Relaxed surfaces of Sr2Ir3O8 (C2/m)

Miller indices refer to the conventional cell with roughly a = 11.4 Å, b = 6.5 Å, c = 5.5 Å, beta = 111.0°. A slab's termination, or an adsorbate's site, needn't be the most stable one. Unless it was free, the lattice is the bulk crystal's, which may come from another functional.

A (100) slab with H2O added as an adsorbate (2 H, 12 Ir, 33 O and 8 Sr atoms), relaxed in r2SCAN with the first 16 atoms held:
55
Lattice="1.3635 8.1993 0 -8.3649 0 0 0 0 25.3795" pbc="T T F"
Sr -1.237 1.602 6.663
O -3.189 3.847 7.523
O -3.877 7.829 7.643
O -8.221 0.009 7.651
O -6.871 5.251 7.665
Sr -4.619 5.671 7.746
O -5.936 2.273 7.814
O -0.447 3.432 7.773
O -1.119 6.371 7.794
O -3.07 1.186 7.922
Ir -6.566 0.571 8.717
Ir -1.699 4.595 8.681
Ir 0.693 6.732 8.689
Ir -4.119 2.624 8.753
Ir -7.132 3.64 8.758
Ir -2.264 7.75 8.79
O -5.882 7.127 9.617
O -5.35 3.897 9.693
O 0.033 5.069 9.71
O -2.842 6.01 9.653
O -4.833 0.988 9.778
O -7.555 1.965 9.814
O -2.477 3.194 9.8
O -0.541 7.763 9.877
Sr -1.255 1.567 11.1
Sr -4.702 5.743 11.243
Sr -5.931 2.145 11.716
Sr -1.001 6.087 11.721
O 0.32 4.48 13.015
O -7.923 1.61 13.098
O -2.291 2.719 13.104
O -5.149 4.028 13.063
O -2.988 5.914 13.137
O -5.845 6.769 13.144
O -0.462 8.098 13.054
O -4.759 0.618 13.179
Ir -3.014 1.074 14.122
Ir -0.515 3.077 14.103
Ir -3.434 4.189 14.077
Ir -6.465 5.071 14.12
Ir 1.274 8.158 14.087
Ir -4.107 7.281 14.165
O 0.812 6.473 15.01
O -1.212 1.386 15.054
O -3.857 2.58 15.102
O -1.713 4.262 15.085
O -4.66 5.522 15.093
O -6.827 0.049 15.185
O -7.237 3.597 15.164
O -2.586 8.004 15.334
Sr -5.836 1.931 16.007
Sr -1.226 6.286 16.102
H -3.962 5.315 16.603
H -2.961 4.223 16.906
O -3.293 5.047 17.298

A (100) slab with NH3 added as an adsorbate (3 H, 12 Ir, 1 N, 32 O and 8 Sr atoms), relaxed in r2SCAN with the first 16 atoms held:
56
Lattice="1.3635 8.1993 0 -8.3649 0 0 0 0 25.3795" pbc="T T F"
Sr -1.237 1.602 6.663
O -3.189 3.847 7.523
O -3.877 7.829 7.643
O -8.221 0.009 7.651
O -6.871 5.251 7.665
Sr -4.619 5.671 7.746
O -5.936 2.273 7.814
O -0.447 3.432 7.773
O -1.119 6.371 7.794
O -3.07 1.186 7.922
Ir -6.566 0.571 8.717
Ir -1.699 4.595 8.681
Ir 0.693 6.732 8.689
Ir -4.119 2.624 8.753
Ir -7.132 3.64 8.758
Ir -2.264 7.75 8.79
O -2.847 6.011 9.648
O -5.881 7.126 9.615
O -5.351 3.894 9.698
O 0.025 5.075 9.719
O -4.825 0.978 9.769
O -7.544 1.966 9.821
O -2.476 3.187 9.797
O -0.533 7.788 9.87
Sr -1.216 1.608 11.124
Sr -4.747 5.718 11.265
Sr -5.847 2.166 11.64
Sr -0.981 6.176 11.759
O 0.421 4.652 13.047
O -3.042 5.936 13.037
O -1.672 0.009 13.052
O -2.178 2.807 13.124
O -5.736 6.899 13.15
O -7.748 1.808 13.229
O -5.182 3.944 13.219
O -4.688 0.794 13.292
Ir -8.313 0.084 14.136
Ir -3.382 4.243 14.1
Ir -2.878 1.161 14.174
Ir -0.446 3.237 14.159
Ir -6.439 5.252 14.188
Ir -3.984 7.316 14.185
O -1.657 4.513 14.97
O -1.093 1.502 15.068
Sr -5.84 2.186 15.125
O -4.598 5.588 15.085
O 0.901 6.638 15.062
O -3.596 2.662 15.247
O -6.687 0.057 15.26
O -7.383 3.909 15.342
O -2.384 7.931 15.261
Sr -1.062 6.311 16.295
H -3.819 5.345 16.87
H -2.937 4.062 17.256
N -3.106 5.026 17.54
H -3.547 4.997 18.452

A (100) slab with NH3 added as an adsorbate (3 H, 12 Ir, 1 N, 32 O and 8 Sr atoms), relaxed in r2SCAN with the first 16 atoms held:
56
Lattice="1.3635 8.1993 0 -8.3649 0 0 0 0 25.3795" pbc="T T F"
Sr -1.237 1.602 6.663
O -3.189 3.847 7.523
O -3.877 7.829 7.643
O -8.221 0.009 7.651
O -6.871 5.251 7.665
Sr -4.619 5.671 7.746
O -5.936 2.273 7.814
O -0.447 3.432 7.773
O -1.119 6.371 7.794
O -3.07 1.186 7.922
Ir -6.566 0.571 8.717
Ir -1.699 4.595 8.681
Ir 0.693 6.732 8.689
Ir -4.119 2.624 8.753
Ir -7.132 3.64 8.758
Ir -2.264 7.75 8.79
O -5.885 7.131 9.62
O -5.348 3.897 9.683
O 0.038 5.065 9.711
O -2.861 6.008 9.652
O -4.832 0.988 9.774
O -7.544 1.967 9.825
O -2.474 3.192 9.8
O -0.539 7.773 9.874
Sr -1.266 1.56 11.111
Sr -4.734 5.745 11.269
Sr -1.103 6.088 11.61
Sr -5.919 2.057 11.781
O -5.308 4.063 12.993
O -4.704 0.395 13.059
O -8.013 1.663 13.064
O -2.371 2.633 13.103
O -2.971 5.805 13.235
O -5.868 6.763 13.179
O -0.462 7.92 13.203
O 0.043 4.698 13.269
Ir -3.073 0.987 14.119
Ir -3.583 4.061 14.08
Ir 1.315 8.189 14.135
Ir -0.637 3.052 14.167
Ir -6.533 5.091 14.195
Ir -4.128 7.225 14.203
O -4.16 2.413 14.904
O -6.726 0.2 15.107
O -1.262 1.353 15.069
O -4.718 5.445 15.098
Sr -1.194 6.131 15.12
O -7.351 3.621 15.232
O 1.052 6.58 15.233
O -1.98 3.977 15.254
O -2.623 7.955 15.345
Sr -5.949 2.066 16.297
H -4.546 4.632 16.893
H -3.411 3.542 17.2
N -4.321 3.858 17.532
H -4.186 4.258 18.453

A (100) slab with NH3 added as an adsorbate (3 H, 12 Ir, 1 N, 32 O and 8 Sr atoms), relaxed in r2SCAN with the first 16 atoms held:
56
Lattice="1.3635 8.1993 0 -8.3649 0 0 0 0 25.3795" pbc="T T F"
Sr -1.237 1.602 6.663
O -3.189 3.847 7.523
O -3.877 7.829 7.643
O -8.221 0.009 7.651
O -6.871 5.251 7.665
Sr -4.619 5.671 7.746
O -5.936 2.273 7.814
O -0.447 3.432 7.773
O -1.119 6.371 7.794
O -3.07 1.186 7.922
Ir -6.566 0.571 8.717
Ir -1.699 4.595 8.681
Ir 0.693 6.732 8.689
Ir -4.119 2.624 8.753
Ir -7.132 3.64 8.758
Ir -2.264 7.75 8.79
O -5.88 7.126 9.616
O -5.353 3.888 9.702
O 0.026 5.076 9.719
O -2.849 6.011 9.652
O -4.824 0.978 9.768
O -7.551 1.965 9.816
O -2.477 3.191 9.799
O -0.532 7.788 9.868
Sr -1.221 1.614 11.133
Sr -4.748 5.708 11.258
Sr -5.876 2.133 11.639
Sr -1.02 6.162 11.75
O -1.728 0.001 13.02
O -2.263 2.743 13.14
O 0.286 4.601 13.071
O -3.064 5.875 13.071
O -7.765 1.759 13.229
O -5.245 3.934 13.208
O -5.797 6.824 13.152
O -4.75 0.697 13.27
Ir -0.009 0.038 14.116
Ir -3.45 4.182 14.121
Ir -2.938 1.089 14.178
Ir -0.527 3.196 14.176
Ir -6.493 5.184 14.174
Ir -4.05 7.259 14.188
O 0.808 6.604 15.007
O -1.143 1.444 15.083
Sr -5.957 2.109 15.129
O -1.747 4.401 15.054
O -4.651 5.539 15.104
O -3.709 2.582 15.228
O -2.411 7.854 15.25
O -7.406 3.906 15.344
O -5.39 8.175 15.269
Sr -1.093 6.238 16.302
H -3.887 5.346 16.883
H -3.024 4.078 17.363
N -3.19 5.058 17.585
H -3.644 5.088 18.49

A (100) slab (12 Ir, 32 O and 8 Sr atoms), relaxed in r2SCAN with the first 16 atoms held:
52
Lattice="1.3635 8.1993 0 -8.3649 0 0 0 0 25.3795" pbc="T T F"
Sr -1.237 1.602 6.663
O -3.189 3.847 7.523
O -3.877 7.829 7.643
O -8.221 0.009 7.651
O -6.871 5.251 7.665
Sr -4.619 5.671 7.746
O -5.936 2.273 7.814
O -0.447 3.432 7.773
O -1.119 6.371 7.794
O -3.07 1.186 7.922
Ir -6.566 0.571 8.717
Ir -1.699 4.595 8.681
Ir 0.693 6.732 8.689
Ir -4.119 2.624 8.753
Ir -7.132 3.64 8.758
Ir -2.264 7.75 8.79
O -5.884 7.13 9.619
O -5.348 3.896 9.686
O 0.038 5.065 9.71
O -2.859 6.009 9.652
O -4.832 0.988 9.774
O -7.546 1.967 9.823
O -2.473 3.192 9.8
O -0.538 7.774 9.873
Sr -1.267 1.562 11.115
Sr -4.73 5.747 11.27
Sr -1.096 6.091 11.613
Sr -5.921 2.075 11.769
O -5.289 4.063 13.01
O -4.717 0.443 13.083
O -8.005 1.671 13.063
O -2.358 2.649 13.109
O -2.967 5.828 13.23
O -5.863 6.771 13.175
O -0.475 7.942 13.195
O 0.057 4.706 13.265
Ir -3.07 1.012 14.129
Ir -3.564 4.086 14.092
Ir 1.307 8.197 14.127
Ir -0.625 3.066 14.167
Ir -6.52 5.103 14.195
Ir -4.128 7.24 14.203
O -4.121 2.449 14.958
O -6.742 0.204 15.113
O -1.254 1.364 15.07
O -4.708 5.465 15.09
Sr -1.205 6.161 15.137
O -7.336 3.629 15.234
O -1.951 4.005 15.241
O 1.046 6.586 15.219
O -2.634 7.987 15.358
Sr -5.953 2.037 16.218
